Relaxed structures from a DFT study of the reaction H* + H* → H2(g) (recombinative desorption) at an adatom and the nearest rest atom (N-H and Al-H) on H-covered AlN(0001)-2×2 with N adatoms

They can include metastable forms, forms that only their symmetry keeps from distorting, and reference structures, such as a clean host or a free molecule. Many lattices were held, and may come from another functional. Learned potentials proposed many of the starting structures, and made any amorphous part.

A slab (48 Al, 3 B, 9 F, 15 H and 51 N atoms), relaxed in r2SCAN+rVV10 with the first 45 atoms held:
126
Lattice="10.7519 0 0 -5.3759 9.3114 0 0 0 25" pbc="T T F"
F 3.006 1.156 6
F 8.248 2.026 6
F -0.502 3.026 6
F -2.37 4.259 6
F 2.872 5.129 6
F 4.874 6.13 6
F 3.006 7.363 6
F -2.504 8.233 6
F -0.502 9.234 6
B 3.584 0 6.457
B -1.792 3.104 6.457
B 3.584 6.208 6.457
H 8.96 0 6.987
H 0.896 1.552 6.987
H 6.272 1.552 6.987
H 3.584 3.104 6.987
H 0.896 4.656 6.987
H 6.272 4.656 6.987
H -1.792 6.208 6.987
H -4.48 7.76 6.987
H 0.896 7.76 6.987
N 3.584 0 7.997
N 8.96 0 7.997
N 0.896 1.552 7.997
N 6.272 1.552 7.997
N -1.792 3.104 7.997
N 3.584 3.104 7.997
N 0.896 4.656 7.997
N 6.272 4.656 7.997
N -1.792 6.208 7.997
N 3.584 6.208 7.997
N -4.48 7.76 7.997
N 0.896 7.76 7.997
Al 1.792 0 8.585
Al 7.168 0 8.585
Al -0.896 1.552 8.585
Al 4.48 1.552 8.585
Al 1.792 3.104 8.585
Al 7.168 3.104 8.585
Al -0.896 4.656 8.585
Al 4.48 4.656 8.585
Al -3.584 6.208 8.585
Al 1.792 6.208 8.585
Al -0.896 7.76 8.585
Al 4.48 7.76 8.585
N 7.172 0.007 10.463
N 9.855 1.545 10.482
N 4.486 1.56 10.458
N 1.794 3.108 10.475
N 7.164 3.098 10.47
N -0.893 4.665 10.458
N 4.478 4.652 10.468
N -3.579 6.214 10.463
N 1.79 6.203 10.468
N -0.899 7.753 10.47
N 4.483 7.765 10.46
N -3.589 9.306 10.482
Al 3.598 0.013 11.078
Al 0.895 1.551 11.08
Al 6.258 1.554 11.102
Al -1.788 3.122 11.078
Al 3.602 3.096 11.097
Al 0.88 4.667 11.097
Al 6.27 4.655 11.064
Al -1.783 6.197 11.102
Al 3.59 6.218 11.089
Al 0.897 7.758 11.064
Al 6.253 7.755 11.099
Al 3.589 9.293 11.099
N 6.276 4.659 12.91
N 0.897 7.765 12.91
N 3.606 0.025 12.974
N 0.895 1.55 12.96
N 6.245 1.554 12.986
N -1.781 3.136 12.974
N 3.61 3.09 12.978
N 0.871 4.671 12.979
N -1.777 6.185 12.986
N 3.596 6.229 12.98
N 6.241 7.748 12.987
N 3.59 9.279 12.987
Al 9.823 1.553 13.504
Al 1.811 3.137 13.508
Al 7.157 3.121 13.538
Al 7.166 6.188 13.545
Al -0.876 7.759 13.538
Al -3.567 9.283 13.504
Al 1.776 9.3 13.545
Al 4.502 4.666 13.563
Al 1.79 6.232 13.563
Al 4.48 1.562 13.73
Al -0.887 4.661 13.73
Al 4.471 7.744 13.74
N 1.777 3.078 15.349
N 1.785 0.01 15.377
N -0.884 1.551 15.377
N 7.157 3.132 15.375
N 4.554 4.666 15.391
N 7.162 6.181 15.381
N 1.763 6.277 15.391
N -0.866 7.765 15.375
N 1.772 9.293 15.381
Al 0.898 1.556 15.583
N 4.478 1.554 15.825
N -0.894 4.655 15.825
N 4.486 7.77 15.839
Al 6.291 4.657 16.025
Al 0.888 7.777 16.025
Al 8.852 0.141 16.148
Al 6.456 1.559 16.139
Al 8.859 2.967 16.149
Al -1.878 6.371 16.139
Al -4.304 7.737 16.148
Al -1.86 9.155 16.149
Al 3.478 3.329 16.211
Al 1.144 4.677 16.211
Al 3.449 5.975 16.241
N 8.094 1.557 17.329
N 2.666 4.619 17.307
N -2.699 7.788 17.329
H 6.402 4.653 17.647
H 0.828 7.871 17.647
H 0.873 1.511 18.032
H 1.251 2.166 17.982
H 8.045 1.56 18.343
H -2.672 7.747 18.343
